Relaxed structures from a DFT study of these cases:
- the reaction O-H* + MoO2Cl2 → O-MoO2Cl* + HCl at a full inhibitor layer of bis(dimethylamino)dimethylsilane (bound by SiMe2(NMe2)2 + H* → SiC4H12N* + C2H7N; 0.7 per nm²) on methylated amorphous SiO2 (a model of SiOCH), with 2.8 Si-CH3 and 1.4 OH per nm²
- the reaction O-[C4H12NSi]* + MoO2Cl2 → O-MoOCl2(O[C4H12NSi])* at a full inhibitor layer of bis(dimethylamino)dimethylsilane (bound by SiMe2(NMe2)2 + H* → SiC4H12N* + C2H7N; 0.7 per nm²) on methylated amorphous SiO2 (a model of SiOCH), with 2.8 Si-CH3 and 1.4 OH per nm²
- MoO2Cl2 adsorbed on a full inhibitor layer of bis(dimethylamino)dimethylsilane (bound by SiMe2(NMe2)2 + H* → SiC4H12N* + C2H7N; 0.7 per nm²) on methylated amorphous SiO2 (a model of SiOCH), with 2.8 Si-CH3 and 1.4 OH per nm²

They can include metastable forms and reference structures, such as a clean host or a free molecule. Learned potentials proposed many of the starting structures, and made any amorphous part.

A slab (C8Cl2H31MoNO58Si30), relaxed in r2SCAN+rVV10 with the first 34 atoms held:
131
Lattice="12.0481 0 0 -0.1842 12.0409 0 0 0 27.5" pbc="T T F"
H 6.495 8.504 6
H 1.397 2.37 6.221
H 5.891 4.253 6.189
H 11.44 11.547 6.235
O 0.269 11.591 6.618
O 0.771 2.226 6.933
O 8.161 3.645 7.092
H 10.633 4.226 7.212
Si 6.606 3.958 7.436
Si 6.571 8.685 7.449
Si 0.771 0.764 7.654
O 7.192 10.182 7.743
H 2.94 4.14 7.884
Si 9.444 3.98 8.027
O 5.941 2.668 8.148
O 7.549 7.546 8.092
O 5.076 8.57 8.086
O 2.237 0.405 8.21
O 6.488 5.182 8.481
O 9.145 0.083 8.704
O 11.695 0.874 8.784
O 9.067 5.368 8.81
O 3.884 10.753 8.875
O 9.703 2.679 8.951
Si 7.654 6.183 8.968
Si 7.948 10.878 9
Si 3.326 0.06 9.347
Si 10.2 1.178 9.301
Si 4.285 9.267 9.312
O 8.806 9.659 9.647
O 2.968 8.441 9.835
O 6.863 11.426 10.101
O 5.329 9.28 10.562
O 2.308 11.819 10.685
Si 3.013 4.297 9.328
O 3.022 5.893 9.45
O 4.469 1.163 9.66
Si 5.361 2.515 9.661
O 4.378 3.743 9.99
O 1.8 3.605 10.156
O 7.321 6.448 10.522
Si 2.857 7.018 10.564
O 6.541 2.628 10.772
O 10.333 1.106 10.908
Si 9.183 9.486 11.221
O 1.408 6.787 11.258
O 11.723 3.281 11.545
O 10.654 10.049 11.511
O 4.138 7.023 11.573
Si 1.291 3.32 11.669
O 9.016 7.972 11.734
Si 7.082 11.487 11.712
O 9.024 3.167 11.812
Si 10.446 2.372 11.928
Si 4.983 8.384 11.914
Si 7.575 2.443 12.006
Si 7.696 7.057 11.963
Si 1.995 0.292 12.128
O 7.916 0.867 12.069
O 8.153 10.358 12.101
O 1.959 1.929 12.22
O 0.304 11.841 12.35
O 6.416 7.922 12.518
O 1.681 4.583 12.647
Si 1.151 6.132 12.722
O 5.837 11.283 12.722
Si 11.401 10.637 12.813
O 4.002 9.228 12.881
O 8.057 5.921 13.036
O 2.727 11.59 13.241
O 11.684 6.164 13.305
O 10.773 1.845 13.419
O 0.222 9.388 13.35
O 6.98 2.817 13.467
O 1.916 7.191 13.708
Si 3.357 10.266 13.948
O 10.372 11.295 13.912
Si 1.121 8.481 14.35
Si 5.943 11.274 14.385
Si 10.231 0.758 14.476
H 7.089 9.17 14.541
Si 8.49 5.753 14.595
O 9.081 4.226 14.731
O 8.696 1.131 14.766
Si 7.281 1.953 14.84
H 8.262 10.45 14.807
O 6.174 0.764 14.881
Si 11.324 6.458 14.899
O 2.268 9.487 14.876
O 4.516 10.736 14.945
O 9.732 6.749 14.982
C 7.242 10.142 15.013
H 3.495 1.189 15.243
H 6.186 5.549 15.398
O 0.072 7.82 15.393
H 1.742 1.09 15.502
H 11.711 4.085 15.468
H 6.778 7.205 15.527
H 9.501 4.011 15.571
C 7.051 6.157 15.667
O 11.023 0.933 15.895
C 2.683 1.456 15.922
C 11.943 5.051 15.921
H 2.618 2.553 15.968
H 0.983 5.127 15.988
H 7.12 10.025 16.092
C 6.978 2.855 16.414
H 5.963 3.259 16.384
H 0.39 10.931 16.42
H 7.658 3.658 16.664
H 7.264 6.01 16.727
H 11.552 5.068 16.939
H 4.994 0.882 17.106
N 2.914 0.881 17.237
H 7.01 2.118 17.219
O 10.029 2.957 17.478
C 0.626 10.827 17.48
H 1.3 9.974 17.585
Cl 8.807 11.863 17.621
Mo 10.67 1.426 17.697
C 4.21 1.216 17.79
H 4.327 2.299 17.935
O 0.413 1.523 18.047
H 11.746 10.58 18.008
Si 1.611 0.313 18.167
H 4.362 0.726 18.751
C 2.039 0.151 19.958
Cl 10.361 1.229 20.012
H 2.585 11.395 20.115
H 2.445 1.078 20.366
H 0.956 11.94 20.523

A slab (C8Cl2H31MoNO58Si30), relaxed in r2SCAN+rVV10 with the first 34 atoms held:
131
Lattice="12.0481 0 0 -0.1842 12.0409 0 0 0 27.5" pbc="T T F"
H 6.495 8.504 6
H 1.397 2.37 6.221
H 5.891 4.253 6.189
H 11.44 11.547 6.235
O 0.269 11.591 6.618
O 0.771 2.226 6.933
O 8.161 3.645 7.092
H 10.633 4.226 7.212
Si 6.606 3.958 7.436
Si 6.571 8.685 7.449
Si 0.771 0.764 7.654
O 7.192 10.182 7.743
H 2.94 4.14 7.884
Si 9.444 3.98 8.027
O 5.941 2.668 8.148
O 7.549 7.546 8.092
O 5.076 8.57 8.086
O 2.237 0.405 8.21
O 6.488 5.182 8.481
O 9.145 0.083 8.704
O 11.695 0.874 8.784
O 9.067 5.368 8.81
O 3.884 10.753 8.875
O 9.703 2.679 8.951
Si 7.654 6.183 8.968
Si 7.948 10.878 9
Si 3.326 0.06 9.347
Si 10.2 1.178 9.301
Si 4.285 9.267 9.312
O 8.806 9.659 9.647
O 2.968 8.441 9.835
O 6.863 11.426 10.101
O 5.329 9.28 10.562
O 2.308 11.819 10.685
Si 3.013 4.296 9.328
O 3.022 5.893 9.45
O 4.469 1.163 9.66
Si 5.361 2.515 9.661
O 4.378 3.743 9.99
O 1.8 3.605 10.156
O 7.322 6.449 10.522
Si 2.857 7.018 10.564
O 6.542 2.628 10.771
O 10.334 1.107 10.908
Si 9.183 9.487 11.222
O 1.409 6.787 11.258
O 11.724 3.281 11.548
O 10.653 10.051 11.512
O 4.139 7.023 11.572
Si 1.292 3.32 11.67
O 9.017 7.973 11.733
Si 7.082 11.488 11.712
O 9.025 3.167 11.812
Si 10.446 2.371 11.929
Si 4.984 8.383 11.914
Si 7.575 2.444 12.005
Si 7.697 7.058 11.963
Si 1.996 0.292 12.128
O 7.917 0.868 12.066
O 8.152 10.358 12.101
O 1.961 1.929 12.221
O 0.305 11.841 12.351
O 6.417 7.921 12.518
O 1.683 4.583 12.648
Si 1.153 6.132 12.722
O 5.838 11.287 12.724
Si 11.4 10.638 12.814
O 4.005 9.227 12.882
O 8.06 5.922 13.035
O 2.729 11.59 13.239
O 11.685 6.164 13.305
O 0.222 9.387 13.35
O 10.773 1.844 13.42
O 6.978 2.816 13.465
O 1.917 7.191 13.708
Si 3.358 10.266 13.948
O 10.372 11.295 13.913
Si 1.121 8.481 14.349
Si 5.943 11.277 14.387
Si 10.23 0.757 14.478
H 7.091 9.174 14.538
Si 8.493 5.753 14.595
O 9.085 4.227 14.728
O 8.693 1.13 14.762
Si 7.28 1.954 14.84
H 8.262 10.454 14.813
O 6.172 0.767 14.886
Si 11.326 6.458 14.9
O 2.268 9.488 14.875
O 4.516 10.736 14.945
O 9.735 6.75 14.983
C 7.241 10.144 15.015
H 3.486 1.192 15.237
H 6.187 5.554 15.396
O 0.074 7.82 15.394
H 1.734 1.04 15.487
H 11.714 4.086 15.469
H 6.784 7.208 15.524
H 9.5 4.008 15.57
C 7.053 6.16 15.666
O 11.019 0.933 15.898
C 2.659 1.452 15.901
H 2.556 2.547 15.91
C 11.947 5.052 15.921
H 0.988 5.129 15.984
H 7.116 10.023 16.093
C 6.98 2.863 16.41
H 5.967 3.271 16.376
H 0.43 10.944 16.424
H 7.662 3.665 16.657
H 7.265 6.013 16.726
H 11.56 5.069 16.94
H 4.98 0.974 17.124
N 2.899 0.927 17.236
H 7.008 2.13 17.219
O 10.013 2.971 17.46
C 0.641 10.852 17.49
H 1.315 10.004 17.62
Cl 8.795 11.873 17.622
Mo 10.654 1.442 17.695
C 4.18 1.323 17.782
H 4.268 2.415 17.869
O 0.395 1.547 18.048
H 11.75 10.609 17.998
Si 1.606 0.35 18.173
H 4.335 0.89 18.769
C 2.041 0.205 19.963
Cl 10.338 1.262 20.01
H 2.627 11.489 20.121
H 2.395 1.151 20.374
H 0.971 11.947 20.526
